Relaxed crystal structures

PbTiO4 (P4/nbm), relaxed in r2SCAN+rVV10:
{"group": "P4/nbm", "origin": 2, "cell": {"a": 5.054, "c": 5.093}, "sites": [["Pb", "2c", 0.75, 0.25, 0], ["Ti", "2b", 0.25, 0.25, 0.5], ["O", "8m", 0.0346, 0.9654, 0.2783]]}

PbTiO4 (P21/c), relaxed in r2SCAN+rVV10:
{"group": "P2_1/c", "cell": {"a": 5.635, "b": 4.82, "c": 5.66, "beta": 110.76}, "sites": [["Pb", "2a", 0, 0, 0], ["Ti", "2d", 0.5, 0, 0.5], ["O", "4e", 0.1637, 0.3359, 0.8783], ["O", "4e", 0.6268, 0.294, 0.3207]]}

PbTiO4 (C2/c), relaxed in r2SCAN+rVV10:
{"group": "I2/a", "cell": {"a": 5.093, "b": 10.982, "c": 4.9, "beta": 94.89}, "sites": [["Pb", "4e", 0.25, 0.114, 0], ["Ti", "4e", 0.25, 0.6542, 0], ["O", "8f", 0.0858, 0.5464, 0.7516], ["O", "8f", 0.006, 0.714, 0.2494]]}

PbTiO4 (Pca21), relaxed in r2SCAN+rVV10:
{"group": "Pca2_1", "cell": {"a": 5.695, "b": 9.567, "c": 5.14}, "sites": [["Ti", "4a", 0.9176, 0.8869, 0.25], ["Pb", "4a", 0.4498, 0.6366, 0.2725], ["O", "4a", 0.6226, 0.9893, 0.4183], ["O", "4a", 0.6591, 0.7777, 0.0587], ["O", "4a", 0.13, 0.7558, 0.1218], ["O", "4a", 0.6766, 0.4953, 0.4682]]}

PbTiO4 (Pca21), relaxed in r2SCAN+rVV10:
{"group": "Pca2_1", "cell": {"a": 5.61, "b": 29.016, "c": 5.108}, "sites": [["Ti", "4a", 0.9169, 0.9623, 0.25], ["Ti", "4a", 0.4165, 0.8868, 0.2487], ["Ti", "4a", 0.9231, 0.8113, 0.2455], ["Pb", "4a", 0.4576, 0.7275, 0.2683], ["Pb", "4a", 0.9626, 0.6383, 0.2612], ["Pb", "4a", 0.4643, 0.5439, 0.2609], ["O", "4a", 0.627, 0.997, 0.4187], ["O", "4a", 0.6278, 0.9274, 0.0811], ["O", "4a", 0.1264, 0.9214, 0.0834], ["O", "4a", 0.1297, 0.8516, 0.4234], ["O", "4a", 0.6222, 0.8451, 0.4119], ["O", "4a", 0.6598, 0.7756, 0.0541], ["O", "4a", 0.1328, 0.7666, 0.1222], ["O", "4a", 0.1933, 0.6814, 0.483], ["O", "4a", 0.6897, 0.6841, 0.4794], ["O", "4a", 0.6449, 0.6011, 0.1075], ["O", "4a", 0.1466, 0.5813, 0.1085], ["O", "4a", 0.7003, 0.5035, 0.4904]]}

PbTiO4 (Pbca), relaxed in r2SCAN+rVV10:
{"group": "Pbca", "cell": {"a": 19.405, "b": 5.642, "c": 5.264}, "sites": [["Ti", "8c", 0.0603, 0.0915, 0.8669], ["Pb", "8c", 0.1839, 0.5594, 0.8508], ["O", "8c", 0.0068, 0.1401, 0.1847], ["O", "8c", 0.1098, 0.1415, 0.5497], ["O", "8c", 0.1274, 0.882, 0.9993], ["O", "8c", 0.25, 0.3202, 0.6522]]}

PbTiO4 (Pbca), relaxed in r2SCAN+rVV10:
{"group": "Pbca", "cell": {"a": 19.477, "b": 5.492, "c": 5.134}, "sites": [["Pb", "8c", 0.0649, 0.0326, 0.7356], ["Ti", "8c", 0.193, 0.5739, 0.7554], ["O", "8c", -0.006, 0.2444, 0.0115], ["O", "8c", 0.1233, 0.1283, 0.3777], ["O", "8c", 0.142, 0.8481, -0.0623], ["O", "8c", 0.2446, 0.8728, 0.5802]]}

PbTiO4 (P21212), relaxed in r2SCAN+rVV10:
{"group": "P2_12_12", "cell": {"a": 5.116, "b": 4.756, "c": 5.819}, "sites": [["Pb", "2a", 0, 0, 0.9214], ["Ti", "2b", 0, 0.5, 0.4411], ["O", "4c", 0.1875, 0.2432, 0.6234], ["O", "4c", 0.662, 0.2201, 0.8351]]}

PbTiO4 (Cmmm), relaxed in r2SCAN+rVV10:
{"group": "Cmmm", "cell": {"a": 6.762, "b": 6.796, "c": 3.15}, "sites": [["Pb", "2a", 0, 0, 0], ["Ti", "2c", 0.5, 0, 0.5], ["O", "4h", 0.212, 0, 0.5], ["O", "4i", 0, 0.3206, 0]]}

PbTiO4 (Pc), relaxed in r2SCAN+rVV10:
{"group": "Pc", "cell": {"a": 14.352, "b": 5.704, "c": 5.141, "beta": 90.79}, "sites": [["Ti", "2a", 0, 0.1691, 0.25], ["Pb", "2a", 0.1672, 0.6924, 0.2383], ["Ti", "2a", 0.3332, 0.165, 0.223], ["Ti", "2a", 0.4838, 0.6669, 0.2272], ["Pb", "2a", 0.6505, 0.1988, 0.2555], ["Pb", "2a", 0.8322, 0.6981, 0.2627], ["O", "2a", 0.0714, 0.904, 0.4401], ["O", "2a", 0.0853, 0.3846, 0.3942], ["O", "2a", 0.2598, 0.9093, 0.0276], ["O", "2a", 0.2481, 0.3835, 0.0855], ["O", "2a", 0.4014, 0.8729, 0.392], ["O", "2a", 0.4157, 0.3713, 0.3923], ["O", "2a", 0.5564, 0.4087, 0.0388], ["O", "2a", 0.5712, 0.8794, 0.1025], ["O", "2a", 0.7388, 0.9271, 0.4553], ["O", "2a", 0.7441, 0.4265, 0.4547], ["O", "2a", 0.9289, 0.9043, 0.061], ["O", "2a", 0.9117, 0.3788, 0.114]]}

PbTiO4 (P2/c), relaxed in r2SCAN+rVV10:
{"group": "P2/c", "cell": {"a": 4.744, "b": 5.764, "c": 10.448, "beta": 91.42}, "sites": [["Ti", "2a", 0, 0, 0], ["Ti", "2e", 0, 0.3063, 0.25], ["Pb", "2b", 0.5, 0.5, 0], ["Pb", "2f", 0.5, 0.8321, 0.25], ["O", "4g", 0.2068, 0.0409, 0.343], ["O", "4g", 0.2084, 0.2529, 0.0884], ["O", "4g", 0.2558, 0.5231, 0.3229], ["O", "4g", 0.2609, 0.776, 0.0796]]}
